Relaxed structures from a DFT study of C at the coincidence interface of Cu(111) with Al-terminated α-Al2O3(0001)

They can include metastable forms and reference structures, such as a clean host or a free molecule. Learned potentials proposed many of the starting structures, and made any amorphous part.

A slab (Al32CCu95O48), relaxed in r2SCAN with the first 29 atoms held:
176
Lattice="8.8491 2.1896 0 -6.3208 6.5688 0 0 0 36.88" pbc="T T F"
O 0.33 1.472 13.375
O -2.054 2.278 13.415
O 4.767 2.576 13.393
O 2.378 3.343 13.393
O -0.175 3.919 13.4
O -2.837 4.761 13.4
O 4.237 5.027 13.393
O -5.208 5.547 13.375
O 1.584 5.838 13.415
O -0.777 6.645 13.4
O -3.318 7.209 13.415
O 1.09 8.306 13.375
Al 1.89 1.812 13.943
Al 6.336 2.918 13.943
Al -1.263 5.108 13.944
Al 3.155 6.215 13.943
Cu -2.489 2.88 16.008
Cu 0.013 2.957 16.011
Cu -3.764 5.079 16.011
Cu 1.28 5.161 16.008
Cu -2.579 7.284 16.008
Cu -0.038 7.289 16.011
Cu 1.235 0.764 16.216
Cu 2.517 2.939 16.158
Cu 5.047 2.898 16.158
Cu 7.571 2.875 16.216
Cu 3.818 5.109 16.158
Cu 2.575 7.307 16.216
Cu -1.263 5.108 16.338
Al -3.159 3.283 6.5
Al 1.266 4.379 6.5
Al -6.319 6.568 6.5
Al -1.895 7.663 6.5
O -1.109 1.205 6.765
O 3.316 2.299 6.766
O 0.777 2.815 6.766
O -1.56 3.643 6.767
O 5.201 3.909 6.766
O -4.268 4.489 6.766
O 2.864 4.737 6.766
O 0.155 5.583 6.767
O -2.383 6.099 6.767
O -4.721 6.927 6.765
O 2.041 7.194 6.765
O -0.297 8.021 6.766
Al 1.898 1.824 7.717
Al 6.322 2.919 7.717
Al -1.263 5.108 7.719
Al 3.162 6.203 7.717
Al -0.631 2.554 7.954
Al 3.794 3.649 7.954
Al -3.791 5.838 7.954
Al 0.633 6.933 7.954
O 2.886 0.793 8.974
O 0.511 1.485 8.971
O 7.309 1.888 8.971
O 4.935 2.58 8.974
O 2.298 3.195 8.974
O -0.276 4.077 8.975
O 6.721 4.29 8.974
O -2.649 4.77 8.975
O 4.149 5.171 8.974
O 1.775 5.863 8.974
O -0.863 6.478 8.975
O 3.561 7.573 8.971
Al -3.159 3.284 9.878
Al 1.265 4.378 9.878
Al -6.319 6.568 9.872
Al -1.894 7.663 9.878
Al 1.899 1.825 10.303
Al 6.32 2.919 10.303
Al -1.263 5.108 10.305
Al 3.162 6.201 10.303
O -0.982 1.035 11.193
O 3.445 2.126 11.203
O 0.86 3.013 11.196
O -1.775 3.619 11.204
O 5.287 4.108 11.203
O -4.139 4.317 11.196
O 2.65 4.712 11.203
O 0.284 5.409 11.204
O -2.297 6.297 11.204
O -4.931 6.902 11.193
O 2.124 7.388 11.194
O -0.51 7.995 11.196
Al -0.633 2.554 12.204
Al 3.794 3.649 12.213
Al -3.79 5.84 12.204
Al 0.634 6.931 12.204
Al -6.319 6.568 12.437
Al 4.432 1.099 12.451
Al 1.266 4.37 12.451
Al 5.683 5.476 12.451
Cu -1.252 2.211 18.145
Cu -3.776 6.539 18.14
Cu 1.236 6.564 18.141
Cu 1.246 2.203 18.184
Cu 3.776 2.179 18.159
Cu 6.315 2.164 18.186
Cu -2.557 4.337 18.187
Cu 0.046 4.367 18.186
Cu 2.531 4.392 18.159
Cu 5.069 4.364 18.162
Cu -1.281 6.611 18.184
Cu 3.816 6.571 18.184
Cu 2.529 8.755 18.236
Cu 2.518 1.438 20.211
Cu -0.004 1.459 20.25
Cu 5.043 1.462 20.242
Cu -1.261 3.643 20.229
Cu 1.272 3.639 20.245
Cu 3.786 3.639 20.222
Cu 6.328 3.64 20.219
Cu -5.048 5.825 20.244
Cu -2.529 5.824 20.223
Cu -0.011 5.833 20.223
Cu 2.521 5.839 20.21
Cu 5.049 5.816 20.244
Cu 1.253 8.015 20.242
Cu 1.258 0.714 22.306
Cu -2.526 2.905 22.298
Cu -0.006 2.91 22.312
Cu 2.52 2.893 22.288
Cu 5.046 2.914 22.292
Cu 7.578 2.91 22.307
Cu -3.789 5.093 22.299
Cu -1.268 5.098 22.3
Cu 1.255 5.106 22.278
Cu 3.78 5.097 22.288
Cu -2.542 7.283 22.291
Cu -0.015 7.291 22.295
Cu 2.523 7.291 22.292
Cu 2.51 4.346 24.321
Cu 1.248 6.563 24.34
Cu 3.789 6.558 24.343
Cu -1.267 2.169 24.394
Cu 1.246 2.16 24.377
Cu 3.773 2.167 24.357
Cu 6.296 2.186 24.356
Cu -2.525 4.362 24.371
Cu -0.003 4.371 24.364
Cu 5.051 4.368 24.352
Cu -3.804 6.544 24.376
Cu -1.283 6.558 24.361
Cu 2.519 8.747 24.381
Cu 2.507 5.789 26.329
Cu 2.5 1.425 26.446
Cu 5.026 1.457 26.42
Cu -1.254 3.634 26.433
Cu 1.254 3.609 26.409
Cu 3.787 3.628 26.392
Cu -5.072 5.813 26.444
Cu -2.543 5.826 26.443
Cu -0.016 5.842 26.411
Cu 5.057 5.824 26.404
Cu 1.21 8.036 26.392
Cu -0.011 1.421 26.512
Cu 6.33 3.631 26.456
Cu 2.348 7.188 28.312
Cu 1.175 5.062 28.427
Cu 3.754 5.136 28.378
Cu -2.475 2.904 28.47
Cu -0.003 2.914 28.519
Cu 2.485 2.9 28.451
Cu 5.127 2.937 28.479
Cu -3.758 5.074 28.523
Cu -1.286 5.097 28.473
Cu -2.53 7.299 28.509
Cu -0.088 7.286 28.492
Cu 1.322 0.717 28.659
Cu 7.642 2.872 28.771
C 2.692 8.415 29.697
Cu 2.526 4.471 30.349
Cu 3.481 6.785 30.35
Cu 3.816 2.382 30.356
Cu 4.927 4.644 30.359

A slab (Al32Cu95O48), relaxed in r2SCAN with the first 29 atoms held:
175
Lattice="8.8491 2.1896 0 -6.3208 6.5688 0 0 0 36.88" pbc="T T F"
O 0.33 1.472 13.375
O -2.054 2.278 13.415
O 4.767 2.576 13.393
O 2.378 3.343 13.393
O -0.175 3.919 13.4
O -2.837 4.761 13.4
O 4.237 5.027 13.393
O -5.208 5.547 13.375
O 1.584 5.838 13.415
O -0.777 6.645 13.4
O -3.318 7.209 13.415
O 1.09 8.306 13.375
Al 1.89 1.812 13.943
Al 6.336 2.918 13.943
Al -1.263 5.108 13.944
Al 3.155 6.215 13.943
Cu -2.489 2.88 16.008
Cu 0.013 2.957 16.011
Cu -3.764 5.079 16.011
Cu 1.28 5.161 16.008
Cu -2.579 7.284 16.008
Cu -0.038 7.289 16.011
Cu 1.235 0.764 16.216
Cu 2.517 2.939 16.158
Cu 5.047 2.898 16.158
Cu 7.571 2.875 16.216
Cu 3.818 5.109 16.158
Cu 2.575 7.307 16.216
Cu -1.263 5.108 16.338
Al 0.001 0 6.501
Al -3.159 3.284 6.501
Al 1.266 4.379 6.501
Al -1.895 7.663 6.501
O -1.109 1.205 6.767
O 3.316 2.3 6.767
O 0.777 2.816 6.768
O -1.56 3.643 6.768
O 5.201 3.91 6.767
O -4.268 4.489 6.767
O 2.864 4.737 6.767
O 0.155 5.584 6.769
O -2.383 6.099 6.768
O -4.721 6.927 6.767
O 2.041 7.194 6.767
O -0.297 8.021 6.768
Al 1.898 1.824 7.719
Al 6.322 2.919 7.719
Al -1.263 5.109 7.721
Al 3.162 6.203 7.719
Al -0.631 2.554 7.955
Al 3.794 3.649 7.955
Al -3.791 5.838 7.955
Al 0.633 6.933 7.955
O 2.886 0.793 8.975
O 0.511 1.485 8.973
O 7.309 1.888 8.973
O 4.935 2.58 8.976
O 2.298 3.195 8.976
O -0.276 4.077 8.977
O 6.721 4.29 8.975
O -2.649 4.77 8.977
O 4.149 5.171 8.976
O 1.775 5.863 8.975
O -0.863 6.478 8.977
O 3.561 7.573 8.973
Al -3.159 3.284 9.88
Al 1.265 4.378 9.879
Al -6.319 6.568 9.873
Al -1.894 7.663 9.88
Al 1.899 1.825 10.303
Al 6.32 2.919 10.303
Al -1.263 5.109 10.306
Al 3.162 6.202 10.303
O -0.982 1.035 11.194
O 3.445 2.126 11.204
O 0.86 3.013 11.196
O -1.776 3.619 11.205
O 5.287 4.108 11.204
O -4.139 4.317 11.196
O 2.65 4.712 11.204
O 0.284 5.409 11.205
O -2.297 6.297 11.205
O -4.931 6.902 11.194
O 2.124 7.388 11.194
O -0.51 7.995 11.196
Al -0.633 2.554 12.204
Al 3.794 3.649 12.213
Al -3.79 5.84 12.204
Al 0.634 6.931 12.204
Al -6.319 6.568 12.437
Al 4.432 1.099 12.452
Al 1.267 4.37 12.451
Al 5.682 5.476 12.452
Cu -1.25 2.211 18.144
Cu -3.775 6.539 18.142
Cu 1.236 6.563 18.143
Cu 1.248 2.203 18.186
Cu 3.777 2.178 18.158
Cu 6.316 2.162 18.184
Cu -2.557 4.337 18.185
Cu 0.048 4.368 18.184
Cu 2.533 4.392 18.16
Cu 5.071 4.363 18.16
Cu -1.28 6.607 18.186
Cu 3.816 6.571 18.184
Cu 2.53 8.755 18.236
Cu 2.522 1.439 20.214
Cu -0.002 1.458 20.25
Cu 5.048 1.459 20.241
Cu -1.259 3.643 20.224
Cu 1.275 3.639 20.244
Cu 3.791 3.637 20.221
Cu 6.33 3.636 20.216
Cu -5.049 5.825 20.245
Cu -2.528 5.82 20.224
Cu -0.007 5.829 20.224
Cu 2.524 5.838 20.214
Cu 5.05 5.815 20.24
Cu 1.256 8.012 20.246
Cu 1.259 0.715 22.305
Cu -2.527 2.901 22.287
Cu -0.003 2.912 22.305
Cu 2.525 2.899 22.293
Cu 5.052 2.908 22.292
Cu 7.581 2.906 22.307
Cu -3.791 5.09 22.296
Cu -1.268 5.093 22.3
Cu 1.258 5.103 22.287
Cu 3.783 5.094 22.288
Cu -2.538 7.28 22.287
Cu -0.011 7.283 22.297
Cu 2.524 7.287 22.303
Cu 2.515 4.363 24.344
Cu 5.05 4.363 24.343
Cu -1.266 2.172 24.375
Cu 1.252 2.173 24.369
Cu 3.781 2.168 24.351
Cu 6.31 2.172 24.36
Cu -2.531 4.354 24.36
Cu -0.002 4.37 24.367
Cu -3.803 6.544 24.361
Cu -1.28 6.55 24.358
Cu 1.251 6.561 24.364
Cu 3.786 6.553 24.352
Cu 2.52 8.745 24.385
Cu 2.513 1.421 26.413
Cu 5.037 1.433 26.405
Cu -1.261 3.628 26.43
Cu 1.257 3.632 26.423
Cu 3.778 3.624 26.393
Cu 6.312 3.631 26.415
Cu -5.068 5.809 26.437
Cu -2.542 5.803 26.422
Cu -0.014 5.829 26.426
Cu 2.51 5.823 26.397
Cu 5.05 5.814 26.402
Cu 1.242 8.017 26.445
Cu 0.001 1.438 26.466
Cu 2.469 2.848 28.44
Cu 5.092 2.868 28.435
Cu 3.773 5.099 28.394
Cu 1.256 0.675 28.539
Cu -2.502 2.91 28.475
Cu -0.001 2.907 28.514
Cu 7.577 2.916 28.511
Cu -3.781 5.089 28.497
Cu -1.269 5.085 28.476
Cu 1.222 5.107 28.48
Cu -2.538 7.239 28.469
Cu -0.03 7.276 28.497
Cu 2.479 7.305 28.483
Cu 3.795 2.207 30.333
Cu 2.556 4.32 30.358
Cu 4.989 4.352 30.354
Cu 3.738 6.465 30.351

A slab (Al32CCu95O48), relaxed in r2SCAN with the first 29 atoms held:
176
Lattice="8.8491 2.1896 0 -6.3208 6.5688 0 0 0 36.88" pbc="T T F"
O 0.33 1.472 13.375
O -2.054 2.278 13.415
O 4.767 2.576 13.393
O 2.378 3.343 13.393
O -0.175 3.919 13.4
O -2.837 4.761 13.4
O 4.237 5.027 13.393
O -5.208 5.547 13.375
O 1.584 5.838 13.415
O -0.777 6.645 13.4
O -3.318 7.209 13.415
O 1.09 8.306 13.375
Al 1.89 1.812 13.943
Al 6.336 2.918 13.943
Al -1.263 5.108 13.944
Al 3.155 6.215 13.943
Cu -2.489 2.88 16.008
Cu 0.013 2.957 16.011
Cu -3.764 5.079 16.011
Cu 1.28 5.161 16.008
Cu -2.579 7.284 16.008
Cu -0.038 7.289 16.011
Cu 1.235 0.764 16.216
Cu 2.517 2.939 16.158
Cu 5.047 2.898 16.158
Cu 7.571 2.875 16.216
Cu 3.818 5.109 16.158
Cu 2.575 7.307 16.216
Cu -1.263 5.108 16.338
Al -3.159 3.284 6.499
Al 1.266 4.379 6.499
Al -6.319 6.568 6.5
Al -1.895 7.663 6.499
O -1.109 1.205 6.765
O 3.316 2.3 6.765
O 0.777 2.816 6.766
O -1.56 3.643 6.766
O 5.201 3.909 6.765
O -4.268 4.489 6.766
O 2.864 4.737 6.765
O 0.155 5.583 6.766
O -2.383 6.099 6.766
O -4.721 6.927 6.765
O 2.041 7.194 6.765
O -0.297 8.021 6.766
Al 1.898 1.824 7.717
Al 6.322 2.919 7.717
Al -1.263 5.108 7.719
Al 3.162 6.203 7.717
Al -0.631 2.554 7.953
Al 3.794 3.649 7.953
Al -3.791 5.838 7.953
Al 0.633 6.933 7.953
O 2.886 0.793 8.973
O 0.511 1.485 8.971
O 7.309 1.888 8.971
O 4.935 2.58 8.974
O 2.298 3.195 8.974
O -0.276 4.077 8.975
O 6.721 4.29 8.973
O -2.649 4.77 8.975
O 4.149 5.171 8.974
O 1.775 5.863 8.973
O -0.863 6.478 8.975
O 3.561 7.573 8.971
Al -3.159 3.284 9.878
Al 1.265 4.378 9.878
Al -6.319 6.568 9.872
Al -1.894 7.663 9.878
Al 1.899 1.825 10.302
Al 6.321 2.919 10.302
Al -1.263 5.108 10.305
Al 3.162 6.201 10.302
O -0.982 1.035 11.193
O 3.445 2.126 11.203
O 0.86 3.013 11.195
O -1.775 3.619 11.204
O 5.287 4.108 11.203
O -4.139 4.317 11.195
O 2.65 4.712 11.203
O 0.284 5.409 11.204
O -2.297 6.297 11.204
O -4.931 6.902 11.193
O 2.124 7.388 11.193
O -0.51 7.995 11.195
Al -0.633 2.554 12.204
Al 3.794 3.649 12.213
Al -3.79 5.84 12.204
Al 0.634 6.931 12.204
Al -6.319 6.568 12.437
Al 4.432 1.099 12.451
Al 1.266 4.37 12.451
Al 5.682 5.476 12.451
Cu -1.25 2.21 18.144
Cu -3.776 6.538 18.142
Cu 1.237 6.561 18.145
Cu 1.247 2.201 18.182
Cu 3.776 2.179 18.158
Cu 6.315 2.16 18.184
Cu -2.559 4.335 18.184
Cu 0.047 4.366 18.182
Cu 2.533 4.39 18.161
Cu 5.071 4.362 18.161
Cu -1.281 6.607 18.183
Cu 3.816 6.57 18.186
Cu 2.529 8.752 18.235
Cu 2.519 1.439 20.213
Cu -0.001 1.457 20.243
Cu 5.044 1.456 20.236
Cu -1.26 3.639 20.222
Cu 1.272 3.637 20.24
Cu 3.791 3.638 20.225
Cu 6.33 3.632 20.218
Cu -5.051 5.823 20.248
Cu -2.529 5.816 20.219
Cu -0.011 5.826 20.22
Cu 2.523 5.834 20.218
Cu 5.048 5.814 20.244
Cu 1.257 8.008 20.245
Cu 1.259 0.716 22.309
Cu -2.528 2.896 22.285
Cu -0.002 2.906 22.305
Cu 2.522 2.902 22.29
Cu 5.051 2.906 22.292
Cu 7.592 2.902 22.299
Cu -3.792 5.089 22.3
Cu -1.272 5.085 22.294
Cu 1.255 5.098 22.285
Cu 3.781 5.096 22.3
Cu -2.543 7.278 22.28
Cu -0.013 7.279 22.284
Cu 2.527 7.283 22.31
Cu 3.774 2.166 24.34
Cu 6.327 2.169 24.331
Cu -1.282 6.54 24.329
Cu -1.263 2.161 24.37
Cu 1.256 2.171 24.379
Cu -2.536 4.333 24.357
Cu -0.01 4.357 24.366
Cu 2.509 4.362 24.353
Cu 5.047 4.36 24.354
Cu -3.811 6.545 24.372
Cu 1.243 6.553 24.353
Cu 3.795 6.552 24.379
Cu 2.532 8.731 24.394
Cu 5.075 1.434 26.336
Cu 2.515 1.441 26.438
Cu -1.281 3.594 26.432
Cu 1.255 3.619 26.437
Cu 3.765 3.626 26.392
Cu 6.31 3.621 26.405
Cu -2.548 5.771 26.366
Cu -0.033 5.819 26.414
Cu 2.501 5.831 26.389
Cu 1.263 8.003 26.44
Cu 0.003 1.412 26.463
Cu -5.057 5.801 26.516
Cu 5.056 5.822 26.453
Cu -2.411 7.167 28.295
Cu 5.02 2.844 28.371
Cu 1.196 5.073 28.437
Cu 3.768 5.145 28.383
Cu -2.587 2.852 28.542
Cu -0.042 2.879 28.473
Cu 7.571 2.893 28.505
Cu -1.284 5.002 28.457
Cu 0.029 7.238 28.505
Cu 1.229 0.75 28.62
Cu 2.5 2.967 28.572
Cu 2.477 7.283 28.569
Cu -3.815 5.098 28.737
C -3.635 6.755 29.681
Cu 2.525 5.568 30.332
Cu 3.643 1.668 30.383
Cu 6.085 2.233 30.365
Cu 4.378 3.986 30.369

A slab (Al32Cu95O48), relaxed in r2SCAN with the first 29 atoms held:
175
Lattice="8.8491 2.1896 0 -6.3208 6.5688 0 0 0 36.88" pbc="T T F"
O 0.33 1.472 13.375
O -2.054 2.278 13.415
O 4.767 2.576 13.393
O 2.378 3.343 13.393
O -0.175 3.919 13.4
O -2.837 4.761 13.4
O 4.237 5.027 13.393
O -5.208 5.547 13.375
O 1.584 5.838 13.415
O -0.777 6.645 13.4
O -3.318 7.209 13.415
O 1.09 8.306 13.375
Al 1.89 1.812 13.943
Al 6.336 2.918 13.943
Al -1.263 5.108 13.944
Al 3.155 6.215 13.943
Cu -2.489 2.88 16.008
Cu 0.013 2.957 16.011
Cu -3.764 5.079 16.011
Cu 1.28 5.161 16.008
Cu -2.579 7.284 16.008
Cu -0.038 7.289 16.011
Cu 1.235 0.764 16.216
Cu 2.517 2.939 16.158
Cu 5.047 2.898 16.158
Cu 7.571 2.875 16.216
Cu 3.818 5.109 16.158
Cu 2.575 7.307 16.216
Cu -1.263 5.108 16.338
Al -3.159 3.283 6.5
Al 1.266 4.379 6.5
Al -6.319 6.568 6.5
Al -1.895 7.663 6.5
O -1.109 1.205 6.766
O 3.316 2.299 6.766
O 0.777 2.815 6.766
O -1.56 3.643 6.767
O 5.201 3.91 6.766
O -4.268 4.489 6.766
O 2.864 4.737 6.766
O 0.155 5.583 6.767
O -2.383 6.099 6.767
O -4.72 6.927 6.766
O 2.041 7.194 6.766
O -0.297 8.021 6.766
Al 1.898 1.824 7.718
Al 6.322 2.919 7.717
Al -1.263 5.108 7.72
Al 3.162 6.203 7.717
Al -0.631 2.554 7.954
Al 3.794 3.649 7.954
Al -3.791 5.838 7.954
Al 0.633 6.933 7.954
O 2.886 0.793 8.974
O 0.512 1.485 8.972
O 7.309 1.888 8.972
O 4.935 2.58 8.975
O 2.298 3.195 8.975
O -0.276 4.077 8.976
O 6.721 4.29 8.974
O -2.649 4.77 8.976
O 4.149 5.171 8.975
O 1.775 5.863 8.974
O -0.863 6.478 8.976
O 3.561 7.573 8.972
Al -3.159 3.284 9.879
Al 1.265 4.378 9.879
Al -6.319 6.568 9.873
Al -1.894 7.663 9.879
Al 1.899 1.825 10.303
Al 6.32 2.919 10.303
Al -1.263 5.108 10.305
Al 3.163 6.201 10.303
O -0.982 1.035 11.194
O 3.445 2.126 11.203
O 0.86 3.013 11.196
O -1.775 3.619 11.204
O 5.287 4.108 11.203
O -4.139 4.317 11.196
O 2.65 4.712 11.203
O 0.284 5.409 11.204
O -2.297 6.297 11.204
O -4.931 6.902 11.194
O 2.124 7.388 11.194
O -0.51 7.995 11.196
Al -0.633 2.554 12.204
Al 3.794 3.649 12.213
Al -3.79 5.84 12.204
Al 0.635 6.931 12.204
Al -6.319 6.568 12.437
Al 4.433 1.099 12.451
Al 1.267 4.37 12.451
Al 5.683 5.476 12.451
Cu -1.245 2.212 18.143
Cu -3.771 6.539 18.142
Cu 1.24 6.563 18.143
Cu 1.252 2.203 18.185
Cu 3.781 2.179 18.157
Cu 6.319 2.162 18.184
Cu -2.554 4.338 18.185
Cu 0.053 4.369 18.183
Cu 2.536 4.393 18.159
Cu 5.076 4.364 18.159
Cu -6.316 6.565 18.235
Cu -1.276 6.608 18.186
Cu 3.82 6.572 18.185
Cu 2.528 1.439 20.215
Cu 0.006 1.459 20.248
Cu 5.052 1.459 20.241
Cu -1.252 3.644 20.222
Cu 1.282 3.64 20.242
Cu 3.799 3.64 20.218
Cu 6.338 3.637 20.213
Cu -5.043 5.826 20.248
Cu -2.52 5.821 20.225
Cu -0.001 5.83 20.225
Cu 2.529 5.838 20.214
Cu 5.058 5.818 20.241
Cu 1.264 8.013 20.244
Cu 1.27 0.717 22.311
Cu -2.515 2.904 22.282
Cu 0.008 2.912 22.303
Cu 2.538 2.902 22.288
Cu 5.063 2.911 22.287
Cu 7.592 2.906 22.302
Cu -3.781 5.094 22.301
Cu -1.257 5.094 22.302
Cu 1.268 5.102 22.288
Cu 3.792 5.098 22.286
Cu -2.529 7.279 22.293
Cu -0.004 7.284 22.292
Cu 2.532 7.286 22.302
Cu 3.797 2.169 24.347
Cu 2.53 4.365 24.344
Cu 5.064 4.369 24.334
Cu -1.252 2.175 24.364
Cu 1.274 2.18 24.367
Cu 6.324 2.172 24.351
Cu -2.517 4.356 24.362
Cu 0.01 4.368 24.372
Cu -3.795 6.548 24.382
Cu -1.268 6.547 24.363
Cu 1.254 6.561 24.356
Cu 3.801 6.559 24.357
Cu 2.534 8.738 24.38
Cu 0.027 1.439 26.425
Cu 2.539 1.445 26.43
Cu 5.065 1.424 26.403
Cu -1.251 3.617 26.435
Cu 1.283 3.638 26.435
Cu 3.796 3.624 26.379
Cu 6.329 3.628 26.396
Cu -2.535 5.799 26.427
Cu -0.008 5.827 26.438
Cu 2.513 5.836 26.378
Cu 5.076 5.816 26.403
Cu 1.259 8.003 26.442
Cu -5.06 5.807 26.475
Cu 3.784 5.123 28.338
Cu 5.067 2.886 28.388
Cu 7.657 2.915 28.444
Cu -2.537 7.215 28.449
Cu 1.302 0.719 28.515
Cu -2.501 2.881 28.518
Cu 0.017 2.904 28.476
Cu 2.518 2.92 28.526
Cu -3.794 5.055 28.53
Cu -1.269 5.066 28.475
Cu 1.233 5.098 28.473
Cu 0 7.268 28.563
Cu 2.508 7.3 28.556
Cu 3.91 2.082 30.343
Cu 4.783 4.338 30.338
Cu 2.686 5.612 30.325
Cu 6.326 2.426 30.351

A slab (Al32CCu95O48), relaxed in r2SCAN with the first 29 atoms held:
176
Lattice="8.8491 2.1896 0 -6.3208 6.5688 0 0 0 36.88" pbc="T T F"
O 0.33 1.472 13.375
O -2.054 2.278 13.415
O 4.767 2.576 13.393
O 2.378 3.343 13.393
O -0.175 3.919 13.4
O -2.837 4.761 13.4
O 4.237 5.027 13.393
O -5.208 5.547 13.375
O 1.584 5.838 13.415
O -0.777 6.645 13.4
O -3.318 7.209 13.415
O 1.09 8.306 13.375
Al 1.89 1.812 13.943
Al 6.336 2.918 13.943
Al -1.263 5.108 13.944
Al 3.155 6.215 13.943
Cu -2.489 2.88 16.008
Cu 0.013 2.957 16.011
Cu -3.764 5.079 16.011
Cu 1.28 5.161 16.008
Cu -2.579 7.284 16.008
Cu -0.038 7.289 16.011
Cu 1.235 0.764 16.216
Cu 2.517 2.939 16.158
Cu 5.047 2.898 16.158
Cu 7.571 2.875 16.216
Cu 3.818 5.109 16.158
Cu 2.575 7.307 16.216
Cu -1.263 5.108 16.338
Al -3.159 3.283 6.499
Al 1.266 4.379 6.498
Al -6.319 6.568 6.499
Al -1.895 7.663 6.499
O -1.109 1.205 6.764
O 3.316 2.299 6.764
O 0.777 2.815 6.765
O -1.56 3.643 6.766
O 5.201 3.909 6.764
O -4.268 4.489 6.765
O 2.864 4.737 6.764
O 0.155 5.583 6.766
O -2.383 6.099 6.766
O -4.721 6.927 6.764
O 2.041 7.194 6.764
O -0.297 8.021 6.765
Al 1.898 1.824 7.716
Al 6.322 2.919 7.716
Al -1.263 5.108 7.718
Al 3.162 6.203 7.716
Al -0.631 2.554 7.952
Al 3.794 3.649 7.952
Al -3.791 5.838 7.952
Al 0.633 6.933 7.952
O 2.886 0.793 8.972
O 0.511 1.485 8.97
O 7.309 1.888 8.97
O 4.935 2.58 8.973
O 2.298 3.195 8.973
O -0.276 4.077 8.974
O 6.721 4.29 8.972
O -2.649 4.77 8.974
O 4.149 5.171 8.973
O 1.775 5.863 8.972
O -0.863 6.478 8.974
O 3.561 7.573 8.97
Al -3.159 3.284 9.877
Al 1.265 4.378 9.877
Al -6.319 6.568 9.871
Al -1.894 7.663 9.878
Al 1.899 1.825 10.302
Al 6.32 2.919 10.302
Al -1.263 5.108 10.305
Al 3.162 6.201 10.302
O -0.982 1.035 11.193
O 3.445 2.126 11.203
O 0.86 3.013 11.195
O -1.775 3.618 11.204
O 5.287 4.108 11.203
O -4.139 4.317 11.195
O 2.65 4.712 11.203
O 0.284 5.409 11.204
O -2.297 6.297 11.204
O -4.931 6.902 11.193
O 2.124 7.388 11.193
O -0.51 7.995 11.195
Al -0.633 2.554 12.204
Al 3.794 3.648 12.213
Al -3.79 5.84 12.203
Al 0.634 6.931 12.204
Al -6.319 6.568 12.437
Al 4.433 1.099 12.451
Al 1.267 4.37 12.451
Al 5.682 5.476 12.451
Cu -1.248 2.209 18.144
Cu -3.777 6.535 18.142
Cu 1.236 6.562 18.148
Cu 1.247 2.202 18.184
Cu 3.775 2.176 18.154
Cu 6.316 2.159 18.183
Cu -2.556 4.333 18.182
Cu 0.047 4.367 18.185
Cu 2.532 4.392 18.159
Cu 5.073 4.36 18.157
Cu -1.281 6.605 18.184
Cu 3.815 6.567 18.186
Cu 2.53 8.753 18.234
Cu 2.52 1.438 20.21
Cu -0.003 1.455 20.248
Cu 5.049 1.456 20.235
Cu -1.259 3.64 20.223
Cu 1.276 3.64 20.239
Cu 3.792 3.634 20.215
Cu 6.332 3.632 20.214
Cu -5.054 5.818 20.248
Cu -2.531 5.814 20.216
Cu -0.01 5.828 20.226
Cu 2.522 5.834 20.224
Cu 5.049 5.809 20.237
Cu 1.259 8.013 20.249
Cu 1.259 0.71 22.299
Cu -2.524 2.895 22.282
Cu -0.002 2.91 22.299
Cu 2.525 2.902 22.281
Cu 5.061 2.903 22.283
Cu 7.588 2.906 22.317
Cu -3.797 5.081 22.291
Cu -1.273 5.088 22.294
Cu 1.254 5.101 22.296
Cu 3.786 5.089 22.293
Cu -2.537 7.271 22.269
Cu -0.004 7.282 22.296
Cu 2.52 7.281 22.321
Cu 3.787 2.156 24.31
Cu -2.537 4.335 24.348
Cu 5.06 4.348 24.342
Cu 2.514 4.365 24.342
Cu -3.803 6.532 24.348
Cu -1.273 6.541 24.333
Cu -1.257 2.174 24.384
Cu 1.251 2.169 24.353
Cu 6.33 2.163 24.368
Cu -0.022 4.368 24.362
Cu 3.788 6.546 24.374
Cu 1.249 6.555 24.406
Cu 2.526 8.736 24.392
Cu 2.535 1.433 26.368
Cu 5.067 1.42 26.36
Cu 1.227 3.636 26.384
Cu 3.777 3.609 26.354
Cu 6.312 3.633 26.423
Cu -2.535 5.771 26.364
Cu -0.034 5.819 26.449
Cu 2.515 5.793 26.439
Cu 5.043 5.793 26.412
Cu 0.012 1.454 26.489
Cu -1.274 3.621 26.461
Cu -5.042 5.813 26.482
Cu 1.263 8.01 26.528
C 0.115 0.055 27.886
Cu -2.485 7.226 28.315
Cu 5.018 2.812 28.385
Cu 2.445 2.888 28.355
Cu 3.792 5.047 28.445
Cu -2.552 2.886 28.524
Cu -3.804 4.996 28.489
Cu 1.18 5.038 28.485
Cu -0.033 2.878 28.556
Cu -1.309 5.042 28.56
Cu -0.042 7.209 28.55
Cu 7.414 2.929 28.732
Cu 2.489 7.096 28.686
Cu 1.5 0.709 29.025
Cu 3.543 2.02 30.288
Cu 4.995 4.068 30.341
Cu 2.559 4.269 30.32
Cu -2.84 6.14 30.331
